Relaxed crystal structures

Mn2WGa (Fm-3m), relaxed in r2SCAN+rVV10:
{"group": "Fm-3m", "cell": {"a": 6.079}, "sites": [["Mn", "8c", 0.25, 0.25, 0.25], ["W", "4b", 0.5, 0.5, 0.5], ["Ga", "4a", 0, 0, 0]]}

NbWMn4GaGe (R3m), relaxed in r2SCAN+rVV10:
{"group": "R3m", "cell": {"a": 4.323, "c": 21.211}, "sites": [["Ga", "3a", 0, 0, 0], ["Mn", "3a", 0, 0, 0.1255], ["W", "3a", 0, 0, 0.2486], ["Mn", "3a", 0, 0, 0.3711], ["Ge", "3a", 0, 0, 0.4974], ["Mn", "3a", 0, 0, 0.6225], ["Nb", "3a", 0, 0, 0.7495], ["Mn", "3a", 0, 0, 0.8761]]}

NbWMn4AlSi (R3m), relaxed in r2SCAN+rVV10:
{"group": "R3m", "cell": {"a": 4.129, "c": 20.242}, "sites": [["Al", "3a", 0, 0, 0], ["Mn", "3a", 0, 0, 0.1282], ["W", "3a", 0, 0, 0.252], ["Mn", "3a", 0, 0, 0.3781], ["Si", "3a", 0, 0, 0.5039], ["Mn", "3a", 0, 0, 0.6245], ["Nb", "3a", 0, 0, 0.7526], ["Mn", "3a", 0, 0, 0.8761]]}

Mn2WAl (Fm-3m), relaxed in r2SCAN+rVV10:
{"group": "Fm-3m", "cell": {"a": 6.093}, "sites": [["Mn", "8c", 0.25, 0.25, 0.25], ["W", "4b", 0.5, 0.5, 0.5], ["Al", "4a", 0, 0, 0]]}

WFe3Ge4 (R3), relaxed in r2SCAN+rVV10:
{"group": "R3", "cell": {"a": 6.774, "c": 8.335}, "sites": [["W", "3a", 0, 0, 0.135], ["Fe", "9b", 0.349, 0.4261, 0.2888], ["Ge", "3a", 0, 0, 0.8368], ["Ge", "9b", 0.965, 0.2305, 0.3863]]}

TaWMn4AlSn (R3m), relaxed in r2SCAN:
{"group": "R3m", "cell": {"a": 4.416, "c": 21.741}, "sites": [["Al", "3a", 0, 0, 0], ["Mn", "3a", 0, 0, 0.1215], ["W", "3a", 0, 0, 0.2499], ["Mn", "3a", 0, 0, 0.3692], ["Sn", "3a", 0, 0, 0.4987], ["Mn", "3a", 0, 0, 0.6264], ["Ta", "3a", 0, 0, 0.7485], ["Mn", "3a", 0, 0, 0.8797]]}

TaWMn4AlSn (R3m), relaxed in r2SCAN+rVV10:
{"group": "R3m", "cell": {"a": 4.401, "c": 21.667}, "sites": [["Al", "3a", 0, 0, 0], ["Mn", "3a", 0, 0, 0.1216], ["W", "3a", 0, 0, 0.2499], ["Mn", "3a", 0, 0, 0.3693], ["Sn", "3a", 0, 0, 0.4987], ["Mn", "3a", 0, 0, 0.6264], ["Ta", "3a", 0, 0, 0.7486], ["Mn", "3a", 0, 0, 0.8796]]}
